Relaxed surfaces of TiGe3Co4 (P4/mmm)

Miller indices refer to the conventional cell with roughly a = 4.1 Å, c = 5.8 Å. A slab's termination, or an adsorbate's site, needn't be the most stable one. Unless it was free, the lattice is the bulk crystal's, which may come from another functional.

A (100) slab (12 Co, 9 Ge and 3 Ti atoms, net moment 10 μB), relaxed in r2SCAN with the first 8 atoms held:
24
Lattice="4.1126 0 0 0 5.7501 0 0 0 24.9815" pbc="T T F"
Ge 2.056 0 11.463
Co 0 1.455 11.463
Ge 2.056 2.875 11.463
Co 0 4.295 11.463
Ti 0 0 13.519
Co 2.056 1.455 13.519
Ge 0 2.875 13.519
Co 2.056 4.295 13.519
Ge 2.056 2.875 7.153
Ge 2.056 0 7.429
Co 0 1.46 7.441
Co 0 4.29 7.441
Ti 0 0 9.392
Ge 0 2.875 9.376
Co 2.056 1.487 9.461
Co 2.056 4.263 9.461
Ge 2.056 2.875 15.51
Ge 2.056 0 15.597
Co 0 1.447 15.555
Co 0 4.303 15.555
Co 2.056 1.556 17.421
Co 2.056 4.194 17.421
Ti 0 0 17.603
Ge 0 2.875 17.888

A (112) slab (20 Co, 15 Ge and 5 Ti atoms, net moment 16 μB), relaxed in r2SCAN:
40
Lattice="5.8161 0 0 0 8.1787 0 0 0 22.9027" pbc="T T F"
Ge 2.908 3.923 7.235
Ge 0 8.079 7.165
Ge 2.908 0.026 7.298
Ti 0 4.052 7.362
Co 1.399 1.953 7.511
Co 4.417 1.953 7.511
Co 1.59 6.107 7.514
Co 4.226 6.107 7.514
Ge 0 6.105 9.334
Ge 0 1.915 9.438
Ti 2.908 1.964 9.406
Co 1.421 4.027 9.42
Co 4.395 4.027 9.42
Co 1.466 8.069 9.432
Co 4.35 8.069 9.432
Ge 2.908 6.036 9.457
Co 1.443 6.008 11.407
Co 4.373 6.008 11.407
Co 1.443 1.984 11.496
Co 4.373 1.984 11.496
Ge 0 3.996 11.451
Ge 2.908 3.996 11.451
Ti 0 8.085 11.451
Ge 2.908 8.085 11.451
Ge 2.908 1.956 13.446
Co 1.421 3.965 13.482
Co 4.395 3.965 13.482
Ti 2.908 6.028 13.497
Ge 0 6.077 13.465
Co 1.466 8.102 13.47
Co 4.35 8.102 13.47
Ge 0 1.887 13.569
Co 1.59 1.885 15.388
Co 4.226 1.885 15.388
Co 1.399 6.039 15.392
Co 4.417 6.039 15.392
Ti 0 3.94 15.541
Ge 2.908 7.966 15.605
Ge 2.908 4.069 15.667
Ge 0 8.091 15.737

A (001) slab (8 Co, 6 Ge and 2 Ti atoms, net moment 8 μB), relaxed in r2SCAN with the first 6 atoms held:
16
Lattice="4.1126 0 0 0 4.1126 0 0 0 26.2002" pbc="T T F"
Co 2.056 0 11.68
Co 0 2.056 11.68
Ge 0 0 13.1
Ge 2.056 2.056 13.1
Co 2.056 0 14.52
Co 0 2.056 14.52
Ge 2.056 2.056 7.514
Co 2.056 0 8.76
Co 0 2.056 8.76
Ti 0 0 10.143
Ge 2.056 2.056 10.212
Ti 0 0 15.932
Ge 2.056 2.056 16.14
Co 2.056 0 17.419
Co 0 2.056 17.419
Ge 0 0 18.618

A (101) slab (32 Co, 24 Ge and 8 Ti atoms, net moment 21.4 μB), relaxed in r2SCAN:
64
Lattice="7.0695 0 0 0 8.2252 0 0 0 28.0804" pbc="T T F"
Ge 3.498 6.291 7.349
Ti 7.018 8.194 7.599
Co 4.586 4.177 8.426
Co 1.202 6.284 8.443
Co 1.003 1.965 8.532
Co 4.794 8.105 8.454
Ge 2.448 0.117 8.666
Ge 5.714 2.078 8.89
Ge 2.302 4.055 8.86
Ge 5.869 6.092 8.964
Co 3.422 2.039 9.843
Co 0.04 4.123 9.829
Co 3.433 6.189 9.912
Co 7.039 8.206 9.972
Ti 4.661 4.117 10.655
Ge 1.145 6.185 10.745
Ti 4.652 8.219 10.72
Ge 1.111 2.03 10.781
Co 2.264 0.001 11.548
Co 2.266 4.11 11.508
Co 5.851 2.052 11.569
Co 5.865 6.163 11.588
Ge 3.475 2.059 12.339
Ge 7.002 4.113 12.316
Ge 3.482 6.162 12.364
Ge 6.998 8.215 12.412
Co 1.089 2.061 13.2
Co 4.675 4.106 13.233
Co 1.094 6.155 13.204
Co 4.661 0.001 13.27
Ge 5.816 2.052 14.034
Ti 2.285 4.108 14.034
Ge 5.822 6.165 14.046
Ti 2.284 8.221 14.046
Co 6.977 4.113 14.81
Co 6.964 8.219 14.847
Co 3.475 2.043 14.876
Co 3.48 6.174 14.88
Ge 1.087 2.05 15.716
Ge 4.641 4.102 15.669
Ge 1.094 6.171 15.741
Ge 4.636 0 15.764
Co 5.773 2.05 16.493
Co 2.305 4.113 16.532
Co 5.788 6.165 16.511
Co 2.303 8.223 16.573
Ge 3.424 2.073 17.335
Ge 3.458 6.142 17.299
Ti 6.977 0.005 17.425
Ti 6.986 4.107 17.361
Co 4.6 4.094 18.108
Co 1.136 2.077 18.168
Co 1.147 6.152 18.237
Co 4.529 0.01 18.252
Ge 5.77 1.979 19.116
Ge 5.925 6.19 19.19
Ge 2.267 8.168 19.22
Ge 2.121 4.23 19.414
Co 3.566 6.078 19.548
Co 3.367 2.172 19.638
Co 6.844 3.992 19.627
Co 7.053 0.065 19.655
Ti 4.621 4.081 20.481
Ge 1.071 2.178 20.731
